Relaxed surfaces of Cr5Se8 (C2/m)

Miller indices refer to the conventional cell with roughly a = 29.9 Å, b = 3.6 Å, c = 10.9 Å, beta = 110.0°. A slab's termination, or an adsorbate's site, needn't be the most stable one. Unless it was free, the lattice is the bulk crystal's, which may come from another functional.

A (100) slab (10 Cr and 16 Se atoms, net moment 28 μB), relaxed in RPBE:
26
Lattice="3.664 0 0 0 10.954 0 0 0 28.5692" pbc="T T F"
Se 0 0.689 7.488
Se 1.832 3.822 8.372
Cr 1.832 1.4 8.882
Se 0 6.845 9.161
Cr 0 4.459 10.01
Se 1.832 9.983 10.263
Se 0 1.924 10.679
Cr 1.832 7.442 10.704
Se 1.832 5.114 11.687
Cr 0 10.638 11.846
Se 0 8.078 12.699
Se 1.832 0.315 13.673
Cr 1.832 6.551 13.804
Cr 0 9.803 14.765
Se 0 5.084 14.897
Se 1.832 8.275 15.87
Cr 1.832 5.715 16.723
Se 0 0.285 16.882
Se 1.832 3.475 17.89
Cr 0 8.911 17.865
Se 0 6.37 18.306
Cr 1.832 0.94 18.56
Se 1.832 9.508 19.408
Cr 0 3.999 19.688
Se 0 1.577 20.197
Se 1.832 4.71 21.081

A (100) slab with H added as an adsorbate (20 Cr, 1 H and 32 Se atoms, net moment 57 μB), relaxed in RPBE with the first 26 atoms held:
53
Lattice="7.3279 0 0 0 10.954 0 0 0 28.5692" pbc="T T F"
Se 0 0.689 6.238
Se 3.664 0.689 6.238
Se 1.832 3.822 7.122
Se 5.496 3.822 7.122
Cr 1.832 1.4 7.632
Cr 5.496 1.4 7.632
Se 0 6.845 7.911
Se 3.664 6.845 7.911
Cr 0 4.459 8.76
Cr 3.664 4.459 8.76
Se 1.832 9.983 9.013
Se 5.496 9.983 9.013
Se 0 1.924 9.429
Se 3.664 1.924 9.429
Cr 1.832 7.442 9.454
Cr 5.496 7.442 9.454
Se 1.832 5.114 10.437
Se 5.496 5.114 10.437
Cr 0 10.638 10.596
Cr 3.664 10.638 10.596
Se 0 8.078 11.449
Se 3.664 8.078 11.449
Se 1.832 0.315 12.423
Se 5.496 0.315 12.423
Cr 1.832 6.551 12.554
Cr 5.496 6.551 12.554
Cr 0.003 9.802 13.518
Cr 3.661 9.802 13.518
Se 0 5.085 13.65
Se 3.664 5.085 13.65
Se 1.832 8.275 14.619
Se 5.496 8.276 14.624
Cr 1.832 5.709 15.479
Cr 5.496 5.731 15.474
Se 3.666 0.282 15.636
Se 7.326 0.282 15.636
Se 5.496 3.448 16.594
Cr 3.666 8.908 16.617
Cr 7.326 8.908 16.617
Se 1.832 3.484 16.658
Se 0.002 6.37 17.069
Se 3.662 6.37 17.069
Cr 1.832 0.933 17.311
Cr 5.496 0.906 17.333
Se 1.832 9.506 18.161
Se 5.496 9.487 18.171
Cr 3.741 4.003 18.367
Cr 7.251 4.003 18.367
Se 3.668 1.586 18.947
Se 7.324 1.586 18.947
Se 5.496 4.773 19.817
H 1.832 5.976 19.935
Se 1.832 4.496 20.067

A (100) slab with OH added as an adsorbate (20 Cr, 1 H, 1 O and 32 Se atoms, net moment 57 μB), relaxed in RPBE with the first 26 atoms held:
54
Lattice="7.3279 0 0 0 10.954 0 0 0 28.5692" pbc="T T F"
Se 0 0.689 6.238
Se 3.664 0.689 6.238
Se 1.832 3.822 7.122
Se 5.496 3.822 7.122
Cr 1.832 1.4 7.632
Cr 5.496 1.4 7.632
Se 0 6.845 7.911
Se 3.664 6.845 7.911
Cr 0 4.459 8.76
Cr 3.664 4.459 8.76
Se 1.832 9.983 9.013
Se 5.496 9.983 9.013
Se 0 1.924 9.429
Se 3.664 1.924 9.429
Cr 1.832 7.442 9.454
Cr 5.496 7.442 9.454
Se 1.832 5.114 10.437
Se 5.496 5.114 10.437
Cr 0 10.638 10.596
Cr 3.664 10.638 10.596
Se 0 8.078 11.449
Se 3.664 8.078 11.449
Se 1.832 0.315 12.423
Se 5.496 0.315 12.423
Cr 1.832 6.551 12.554
Cr 5.496 6.551 12.554
Cr 0.001 9.799 13.518
Cr 3.662 9.799 13.518
Se 0.001 5.083 13.651
Se 3.663 5.083 13.651
Se 1.832 8.272 14.625
Se 5.496 8.272 14.628
Cr 1.832 5.708 15.473
Cr 5.496 5.727 15.471
Se 3.665 0.278 15.644
Se 7.327 0.278 15.644
Se 5.496 3.419 16.539
Cr 3.665 8.904 16.623
Cr 7.326 8.904 16.623
Se 1.832 3.483 16.658
Se 0.001 6.361 17.073
Se 3.663 6.361 17.073
Cr 1.832 0.929 17.312
Cr 5.496 0.89 17.339
Se 1.832 9.501 18.166
Se 5.496 9.476 18.179
Cr 3.778 3.979 18.344
Cr 7.214 3.979 18.344
Se 3.665 1.582 18.954
Se 7.327 1.582 18.954
Se 5.496 4.719 19.844
Se 1.832 4.778 19.83
H 1.832 2.852 21.116
O 1.832 3.79 21.385

A (100) slab with OH added as an adsorbate (20 Cr, 1 H, 1 O and 32 Se atoms, net moment 57 μB), relaxed in RPBE with the first 26 atoms held:
54
Lattice="7.3279 0 0 0 10.954 0 0 0 28.5692" pbc="T T F"
Se 0 0.689 6.238
Se 3.664 0.689 6.238
Se 1.832 3.822 7.122
Se 5.496 3.822 7.122
Cr 1.832 1.4 7.632
Cr 5.496 1.4 7.632
Se 0 6.845 7.911
Se 3.664 6.845 7.911
Cr 0 4.459 8.76
Cr 3.664 4.459 8.76
Se 1.832 9.983 9.013
Se 5.496 9.983 9.013
Se 0 1.924 9.429
Se 3.664 1.924 9.429
Cr 1.832 7.442 9.454
Cr 5.496 7.442 9.454
Se 1.832 5.114 10.437
Se 5.496 5.114 10.437
Cr 0 10.638 10.596
Cr 3.664 10.638 10.596
Se 0 8.078 11.449
Se 3.664 8.078 11.449
Se 1.832 0.315 12.423
Se 5.496 0.315 12.423
Cr 1.832 6.551 12.554
Cr 5.496 6.551 12.554
Cr 3.666 9.8 13.519
Cr 7.326 9.8 13.519
Se 0 5.088 13.65
Se 3.666 5.088 13.65
Se 1.833 8.277 14.627
Se 5.497 8.276 14.623
Cr 1.835 5.738 15.473
Cr 5.498 5.713 15.479
Se 0.004 0.282 15.638
Se 3.664 0.282 15.638
Se 1.838 3.447 16.57
Cr 0.002 8.911 16.625
Cr 3.666 8.911 16.625
Se 5.501 3.485 16.652
Se 3.671 6.369 17.074
Se 7.327 6.368 17.072
Cr 1.834 0.917 17.326
Cr 5.499 0.929 17.307
Se 1.834 9.499 18.174
Se 5.498 9.509 18.166
Cr 3.585 4.016 18.35
Cr 0.09 4.016 18.35
Se 0 1.597 18.947
Se 3.669 1.597 18.946
Se 1.837 4.773 19.822
Se 5.503 4.377 20.038
O 5.5 6.219 20.33
H 5.566 6.306 21.299

A (100) slab (20 Cr and 32 Se atoms, net moment 56 μB), relaxed in RPBE with the first 26 atoms held:
52
Lattice="7.3279 0 0 0 10.954 0 0 0 28.5692" pbc="T T F"
Se 0 0.689 6.238
Se 3.664 0.689 6.238
Se 1.832 3.822 7.122
Se 5.496 3.822 7.122
Cr 1.832 1.4 7.632
Cr 5.496 1.4 7.632
Se 0 6.845 7.911
Se 3.664 6.845 7.911
Cr 0 4.459 8.76
Cr 3.664 4.459 8.76
Se 1.832 9.983 9.013
Se 5.496 9.983 9.013
Se 0 1.924 9.429
Se 3.664 1.924 9.429
Cr 1.832 7.442 9.454
Cr 5.496 7.442 9.454
Se 1.832 5.114 10.437
Se 5.496 5.114 10.437
Cr 0 10.638 10.596
Cr 3.664 10.638 10.596
Se 0 8.078 11.449
Se 3.664 8.078 11.449
Se 1.832 0.315 12.423
Se 5.496 0.315 12.423
Cr 1.832 6.551 12.554
Cr 5.496 6.551 12.554
Cr 0 9.799 13.516
Cr 3.664 9.799 13.516
Se 0 5.08 13.644
Se 3.664 5.08 13.644
Se 1.832 8.27 14.619
Se 5.496 8.27 14.617
Cr 1.83 5.704 15.473
Cr 5.494 5.706 15.471
Se 0.001 0.276 15.632
Se 3.664 0.276 15.632
Se 1.832 3.461 16.639
Se 5.496 3.464 16.64
Cr 0 8.903 16.617
Cr 3.664 8.902 16.617
Se 3.662 6.364 17.054
Se 7.326 6.364 17.054
Cr 1.832 0.93 17.31
Cr 5.496 0.93 17.31
Se 1.832 9.496 18.159
Se 5.496 9.496 18.16
Cr 3.666 3.986 18.442
Cr 7.327 3.986 18.439
Se 0.001 1.566 18.95
Se 3.665 1.566 18.95
Se 1.832 4.7 19.831
Se 5.497 4.683 19.84
